Relaxed structures from a DFT study of AlMe3 adsorbed on fluorinated anatase TiO2(101), with 5.2 terminal F and 5.2 bridging F per nm²

They can include metastable forms and reference structures, such as a clean host or a free molecule. Learned potentials proposed many of the starting structures, and made any amorphous part.

A slab (AlC3F24H9O84Ti48), relaxed in r2SCAN+rVV10 with the first 42 atoms held:
169
Lattice="11.3252 0 0 0 10.2475 0 0 0 36" pbc="T T F"
F 3.767 3.546 5.002
F 7.538 3.544 5.002
F 11.314 3.545 5
F 1.879 8.669 5.002
F 5.65 8.667 5.001
F 9.429 8.669 5.001
F 3.764 1.224 6.089
F 7.542 1.224 6.09
F 11.317 1.224 6.089
F 1.877 6.347 6.089
F 5.652 6.347 6.089
F 9.429 6.348 6.089
Ti 3.766 3.128 6.697
Ti 7.542 3.128 6.697
Ti 11.317 3.127 6.695
Ti 1.878 8.25 6.697
Ti 5.652 8.25 6.696
Ti 9.428 8.251 6.696
O 1.878 3.411 6.979
O 5.653 3.412 6.982
O 9.428 3.411 6.98
O 3.765 8.535 6.982
O 7.541 8.535 6.98
O 11.316 8.536 6.98
O 3.765 4.921 7.495
O 7.541 4.921 7.494
O 11.316 4.92 7.494
O 1.878 10.044 7.495
O 5.653 10.044 7.493
O 9.428 10.045 7.494
Ti 3.766 0.142 7.724
Ti 7.541 0.141 7.724
Ti 11.317 0.142 7.724
Ti 1.879 5.265 7.725
Ti 5.654 5.265 7.725
Ti 9.43 5.266 7.725
O 3.767 1.957 8.402
O 7.542 1.957 8.403
O 11.316 1.958 8.403
O 1.879 7.081 8.402
O 5.655 7.081 8.403
O 9.43 7.081 8.403
O 1.876 4.924 9.576
O 5.656 4.924 9.576
O 9.429 4.923 9.577
O 3.767 10.043 9.57
O 7.542 10.044 9.574
O 11.315 10.045 9.574
Ti 3.767 1.685 10.262
Ti 7.545 1.674 10.267
Ti 11.313 1.674 10.267
Ti 1.871 6.804 10.268
Ti 5.661 6.804 10.269
Ti 9.429 6.794 10.268
O 1.878 2.026 10.464
O 5.655 2.026 10.465
O 9.429 2.026 10.462
O 3.766 7.148 10.456
O 7.543 7.146 10.463
O 11.315 7.146 10.463
O 3.766 3.504 11.046
O 1.877 8.627 11.047
O 5.656 8.627 11.048
O 7.541 3.503 11.055
O 11.317 3.503 11.055
O 9.429 8.623 11.06
Ti 1.875 3.862 11.194
Ti 5.657 3.862 11.194
Ti 9.429 3.858 11.218
Ti 3.767 8.969 11.184
Ti 7.546 8.983 11.212
Ti 11.312 8.983 11.212
O 3.767 0.582 11.901
O 7.551 0.583 11.915
O 11.308 0.584 11.915
O 1.881 5.72 11.924
O 5.652 5.72 11.924
O 9.429 5.712 11.924
O 9.429 3.549 13.121
O 1.884 3.555 13.108
O 5.649 3.555 13.108
O 3.766 8.648 13.109
O 0.003 8.665 13.123
O 7.53 8.665 13.123
Ti 3.767 0.307 13.743
Ti 7.551 0.271 13.777
Ti 11.308 0.271 13.777
Ti 1.873 5.418 13.782
Ti 5.661 5.418 13.782
Ti 9.429 5.397 13.783
O 1.877 0.64 13.954
O 5.657 0.64 13.954
O 9.429 0.629 13.978
O 3.767 5.773 13.994
O 7.54 5.766 13.989
O 11.319 5.766 13.989
O 3.767 2.101 14.587
O 7.546 2.111 14.566
O 11.313 2.111 14.567
O 1.886 7.229 14.632
O 5.648 7.229 14.632
O 9.429 7.235 14.59
Ti 1.867 2.463 14.664
Ti 5.666 2.463 14.663
Ti 9.429 2.454 14.738
Ti 3.767 7.6 14.692
Ti 7.551 7.591 14.745
Ti 11.308 7.591 14.745
O 3.767 9.481 15.4
O 1.885 4.326 15.455
O 5.649 4.326 15.455
O 9.43 4.329 15.462
O 7.557 9.476 15.465
O 11.303 9.476 15.465
O 1.808 2.144 16.62
O 5.726 2.145 16.619
O 9.43 2.153 16.669
O 7.568 7.316 16.665
O 11.291 7.316 16.665
O 3.767 7.388 16.794
Ti 3.767 9.254 17.186
Ti 1.828 4.026 17.262
Ti 5.706 4.026 17.262
Ti 9.429 3.96 17.267
Ti 7.559 9.127 17.277
Ti 11.3 9.127 17.278
O 7.558 4.338 17.533
O 11.3 4.338 17.534
O 1.87 9.532 17.47
O 5.664 9.531 17.469
O 3.767 4.299 17.55
O 9.43 9.507 17.553
O 3.767 0.83 17.926
O 1.865 5.829 18.009
O 5.668 5.829 18.009
Ti 1.853 1.099 18.148
Ti 5.681 1.099 18.147
O 9.429 5.855 18.108
O 0.009 0.72 18.221
O 7.525 0.72 18.219
Ti 3.767 6.079 18.182
Ti 7.567 6.157 18.338
Ti 11.292 6.157 18.338
Ti 9.43 1.03 18.419
F 1.852 2.881 18.951
F 5.683 2.88 18.95
F 9.429 2.917 18.983
F 0.045 8.046 18.963
F 7.489 8.047 18.963
F 3.767 8.635 19.187
F 3.766 6.188 19.937
F 0.054 5.729 20.041
F 7.479 5.73 20.041
F 2.364 0.459 20.062
F 5.174 0.456 20.06
F 9.429 0.59 20.121
Al 3.769 9.769 20.534
H 3.77 3.413 20.59
C 3.79 3.661 21.652
H 4.675 4.276 21.824
H 2.912 4.274 21.858
C 3.771 8.917 22.244
H 2.92 1.793 22.338
H 4.696 1.8 22.309
H 4.622 8.236 22.323
H 2.868 8.315 22.368
C 3.809 2.406 22.511
H 3.824 9.618 23.077
H 3.825 2.646 23.576

A slab (AlC3F24H9O84Ti48), relaxed in r2SCAN+rVV10 with the first 42 atoms held:
169
Lattice="11.3252 0 0 0 10.2475 0 0 0 36" pbc="T T F"
F 3.767 3.546 5.002
F 7.538 3.544 5.002
F 11.314 3.545 5
F 1.879 8.669 5.002
F 5.65 8.667 5.001
F 9.429 8.669 5.001
F 3.764 1.224 6.089
F 7.542 1.224 6.09
F 11.317 1.224 6.089
F 1.877 6.347 6.089
F 5.652 6.347 6.089
F 9.429 6.348 6.089
Ti 3.766 3.128 6.697
Ti 7.542 3.128 6.697
Ti 11.317 3.127 6.695
Ti 1.878 8.25 6.697
Ti 5.652 8.25 6.696
Ti 9.428 8.251 6.696
O 1.878 3.411 6.979
O 5.653 3.412 6.982
O 9.428 3.411 6.98
O 3.765 8.535 6.982
O 7.541 8.535 6.98
O 11.316 8.536 6.98
O 3.765 4.921 7.495
O 7.541 4.921 7.494
O 11.316 4.92 7.494
O 1.878 10.044 7.495
O 5.653 10.044 7.493
O 9.428 10.045 7.494
Ti 3.766 0.142 7.724
Ti 7.541 0.141 7.724
Ti 11.317 0.142 7.724
Ti 1.879 5.265 7.725
Ti 5.654 5.265 7.725
Ti 9.43 5.266 7.725
O 3.767 1.957 8.402
O 7.542 1.957 8.403
O 11.316 1.958 8.403
O 1.879 7.081 8.402
O 5.655 7.081 8.403
O 9.43 7.081 8.403
O 1.878 4.924 9.571
O 5.654 4.924 9.572
O 9.429 4.924 9.572
O 3.767 10.047 9.57
O 7.54 10.047 9.571
O 11.316 10.047 9.57
Ti 3.768 1.677 10.266
Ti 7.541 1.676 10.265
Ti 11.314 1.677 10.265
Ti 1.879 6.807 10.268
Ti 5.655 6.8 10.266
Ti 9.428 6.8 10.266
O 1.879 2.024 10.463
O 5.654 2.023 10.463
O 9.429 2.023 10.464
O 3.767 7.147 10.464
O 7.542 7.146 10.466
O 11.316 7.147 10.465
O 3.766 3.506 11.038
O 7.541 3.506 11.04
O 11.316 3.506 11.039
O 1.879 8.631 11.035
O 5.654 8.63 11.038
O 9.428 8.63 11.037
Ti 1.879 3.861 11.198
Ti 5.655 3.857 11.217
Ti 9.428 3.857 11.217
Ti 3.769 8.981 11.214
Ti 7.541 8.982 11.218
Ti 11.314 8.981 11.214
O 3.769 0.589 11.909
O 7.542 0.589 11.91
O 11.314 0.589 11.909
O 1.879 5.715 11.911
O 5.654 5.713 11.912
O 9.429 5.713 11.912
O 1.879 3.555 13.098
O 5.654 3.554 13.107
O 9.428 3.554 13.107
O 3.765 8.677 13.103
O 7.542 8.679 13.106
O 11.317 8.676 13.103
Ti 3.772 0.285 13.774
Ti 7.541 0.285 13.776
Ti 11.311 0.285 13.773
Ti 1.879 5.424 13.777
Ti 5.656 5.408 13.775
Ti 9.427 5.408 13.776
O 1.879 0.641 13.963
O 5.655 0.643 13.971
O 9.428 0.642 13.972
O 3.767 5.763 13.977
O 7.542 5.762 13.978
O 11.316 5.764 13.977
O 3.766 2.118 14.558
O 7.542 2.118 14.565
O 11.316 2.118 14.555
O 1.879 7.243 14.56
O 5.655 7.244 14.555
O 9.428 7.244 14.556
Ti 1.879 2.472 14.681
Ti 5.656 2.464 14.742
Ti 9.427 2.464 14.741
Ti 3.773 7.588 14.738
Ti 7.542 7.588 14.745
Ti 11.312 7.588 14.738
O 1.878 4.34 15.436
O 5.654 4.349 15.442
O 9.431 4.349 15.443
O 3.778 9.473 15.435
O 7.539 9.473 15.441
O 11.308 9.474 15.434
O 1.873 2.172 16.607
O 5.654 2.192 16.63
O 9.432 2.191 16.63
O 3.776 7.318 16.624
O 7.541 7.316 16.627
O 11.307 7.319 16.625
Ti 5.659 4.025 17.264
Ti 9.426 4.026 17.265
Ti 1.879 4.068 17.265
Ti 3.779 9.148 17.258
Ti 7.54 9.148 17.265
Ti 11.303 9.15 17.257
O 3.769 4.368 17.52
O 7.542 4.371 17.522
O 11.315 4.366 17.527
O 1.88 9.516 17.466
O 5.655 9.493 17.519
O 9.428 9.497 17.512
O 1.879 5.877 18.014
O 3.764 0.754 18.05
O 7.541 0.75 18.067
O 11.319 0.752 18.059
Ti 1.881 1.082 18.144
O 5.653 5.882 18.055
O 9.431 5.881 18.055
Ti 5.658 1.045 18.329
Ti 9.423 1.045 18.322
Ti 3.779 6.165 18.319
Ti 7.542 6.163 18.334
Ti 11.306 6.165 18.321
F 1.887 2.925 18.903
F 5.654 2.942 18.929
F 9.426 2.94 18.93
F 0.02 8.077 18.923
F 3.735 8.071 18.923
F 7.546 8.063 18.928
F 1.883 0.586 20.019
F 5.623 0.627 20.036
F 9.455 0.617 20.032
F 7.541 5.741 20.034
F 0.023 5.767 20.028
F 3.736 5.754 20.024
H 11.054 2.558 21.294
H 10.861 9.448 21.509
H 1.261 3.291 21.738
H 1.005 8.408 21.736
Al 1.468 0.742 21.777
C 0.587 2.459 21.966
C 0.437 9.261 22.099
H 3.86 1.193 22.317
H 3.659 9.654 22.284
C 3.247 0.347 22.642
H 0.209 2.624 22.979
H 0.226 9.187 23.164
H 3.125 0.339 23.724

A slab (AlC3F24H9O84Ti48), relaxed in r2SCAN+rVV10 with the first 42 atoms held:
169
Lattice="11.3252 0 0 0 10.2475 0 0 0 36" pbc="T T F"
F 3.767 3.546 5.002
F 7.538 3.544 5.002
F 11.314 3.545 5
F 1.879 8.669 5.002
F 5.65 8.667 5.001
F 9.429 8.669 5.001
F 3.764 1.224 6.089
F 7.542 1.224 6.09
F 11.317 1.224 6.089
F 1.877 6.347 6.089
F 5.652 6.347 6.089
F 9.429 6.348 6.089
Ti 3.766 3.128 6.697
Ti 7.542 3.128 6.697
Ti 11.317 3.127 6.695
Ti 1.878 8.25 6.697
Ti 5.652 8.25 6.696
Ti 9.428 8.251 6.696
O 1.878 3.411 6.979
O 5.653 3.412 6.982
O 9.428 3.411 6.98
O 3.765 8.535 6.982
O 7.541 8.535 6.98
O 11.316 8.536 6.98
O 3.765 4.921 7.495
O 7.541 4.921 7.494
O 11.316 4.92 7.494
O 1.878 10.044 7.495
O 5.653 10.044 7.493
O 9.428 10.045 7.494
Ti 3.766 0.142 7.724
Ti 7.541 0.141 7.724
Ti 11.317 0.142 7.724
Ti 1.879 5.265 7.725
Ti 5.654 5.265 7.725
Ti 9.43 5.266 7.725
O 3.767 1.957 8.402
O 7.542 1.957 8.403
O 11.316 1.958 8.403
O 1.879 7.081 8.402
O 5.655 7.081 8.403
O 9.43 7.081 8.403
O 1.877 4.924 9.573
O 5.653 4.924 9.571
O 9.43 4.924 9.573
O 3.766 10.046 9.572
O 7.541 10.046 9.572
O 11.316 10.047 9.573
Ti 3.764 1.677 10.266
Ti 7.544 1.676 10.266
Ti 11.316 1.675 10.266
Ti 1.877 6.8 10.266
Ti 5.654 6.81 10.268
Ti 9.431 6.799 10.266
O 1.878 2.023 10.462
O 5.654 2.024 10.462
O 9.429 2.023 10.463
O 3.765 7.149 10.463
O 7.542 7.148 10.463
O 11.316 7.147 10.465
O 3.766 3.505 11.041
O 7.542 3.505 11.042
O 11.316 3.504 11.045
O 1.878 8.629 11.043
O 5.654 8.63 11.043
O 9.43 8.629 11.044
Ti 1.877 3.857 11.213
Ti 5.654 3.86 11.189
Ti 9.43 3.857 11.215
Ti 3.763 8.982 11.212
Ti 7.545 8.982 11.213
Ti 11.316 8.983 11.217
O 3.762 0.589 11.911
O 7.546 0.588 11.911
O 11.316 0.589 11.914
O 1.878 5.713 11.913
O 5.654 5.716 11.911
O 9.429 5.713 11.914
O 1.878 3.551 13.11
O 5.653 3.553 13.095
O 9.43 3.552 13.112
O 3.765 8.675 13.109
O 7.542 8.675 13.109
O 11.316 8.677 13.112
Ti 3.759 0.283 13.775
Ti 7.548 0.282 13.774
Ti 11.316 0.282 13.778
Ti 1.876 5.408 13.775
Ti 5.654 5.429 13.771
Ti 9.432 5.406 13.776
O 1.877 0.641 13.975
O 5.654 0.641 13.96
O 9.43 0.64 13.976
O 3.765 5.766 13.975
O 7.542 5.766 13.976
O 11.316 5.764 13.977
O 3.766 2.116 14.565
O 7.542 2.116 14.561
O 11.316 2.115 14.575
O 1.877 7.241 14.566
O 5.654 7.24 14.568
O 9.43 7.241 14.567
Ti 1.876 2.465 14.733
Ti 5.654 2.471 14.66
Ti 9.431 2.464 14.739
Ti 3.76 7.589 14.733
Ti 7.548 7.589 14.735
Ti 11.316 7.588 14.744
O 1.875 4.346 15.445
O 5.655 4.339 15.431
O 9.431 4.347 15.448
O 3.76 9.473 15.444
O 7.546 9.474 15.444
O 11.316 9.472 15.449
O 1.878 2.189 16.641
O 5.66 2.167 16.606
O 9.424 2.187 16.642
O 3.757 7.316 16.632
O 7.553 7.316 16.634
O 11.315 7.313 16.638
Ti 5.655 4.08 17.25
Ti 1.873 4.025 17.262
Ti 9.434 4.017 17.265
Ti 3.752 9.143 17.262
Ti 7.557 9.14 17.262
Ti 11.313 9.141 17.268
O 3.764 4.371 17.51
O 7.543 4.365 17.521
O 11.316 4.369 17.528
O 1.877 9.497 17.52
O 5.654 9.513 17.481
O 9.428 9.498 17.52
O 5.654 5.876 18.008
O 7.533 0.747 18.084
O 11.316 0.747 18.086
O 3.773 0.75 18.065
Ti 5.654 1.088 18.112
O 1.881 5.879 18.065
O 9.426 5.877 18.072
Ti 1.869 1.047 18.308
Ti 9.432 1.046 18.332
Ti 3.752 6.166 18.308
Ti 7.556 6.163 18.319
Ti 11.314 6.162 18.337
F 1.898 2.949 18.939
F 5.637 2.935 18.902
F 9.425 2.939 18.943
F 3.788 8.062 18.934
F 7.518 8.063 18.936
F 11.314 8.06 18.939
F 9.4 0.621 20.046
F 1.931 0.655 20.039
F -0.001 5.737 20.041
F 3.815 5.721 20.019
F 7.489 5.734 20.026
F 5.629 0.666 20.071
H 4.35 3.528 21.007
H 7.189 3.325 21.119
H 3.27 2.027 21.267
Al 5.722 1.291 21.719
C 3.967 2.759 21.666
H 8.123 1.994 21.806
C 7.186 2.556 21.893
H 4.092 9.758 22.554
H 3.908 2.985 22.723
H 7.178 3.053 22.865
H 5.758 9.324 22.922
C 5.048 10.157 22.9
H 4.918 0.26 23.927
